Relaxed crystal structures

Cs4CrSe4 (P42/nmc), relaxed in r2SCAN+rVV10:
{"group": "P4_2/nmc", "origin": 2, "cell": {"a": 9.818, "c": 7.398}, "sites": [["Cs", "8g", 0.25, 0.0322, 0.5998], ["Cr", "2a", 0.75, 0.25, 0.75], ["Se", "8g", 0.25, 0.5523, 0.077]]}

YCrB4 (Pbam), no spin, relaxed in r2SCAN+rVV10:
{"group": "Pbam", "cell": {"a": 5.911, "b": 11.419, "c": 3.437}, "sites": [["Y", "4g", 0.1247, 0.1505, 0], ["Cr", "4g", 0.1207, 0.4214, 0], ["B", "4h", 0.0251, 0.6914, 0.5], ["B", "4h", 0.1131, 0.5467, 0.5], ["B", "4h", 0.1377, 0.9675, 0.5], ["B", "4h", 0.2206, 0.8164, 0.5]]}

TbCrSe3 (Pnma), relaxed in r2SCAN+rVV10:
{"group": "Pnma", "cell": {"a": 7.922, "b": 3.873, "c": 13.51}, "sites": [["Tb", "4c", 0.0969, 0.25, 0.1707], ["Cr", "4c", 0.3463, 0.25, 0.9505], ["Se", "4c", 0.1898, 0.25, 0.7899], ["Se", "4c", 0.3437, 0.25, 0.5063], ["Se", "4c", 0.4825, 0.25, 0.116]]}
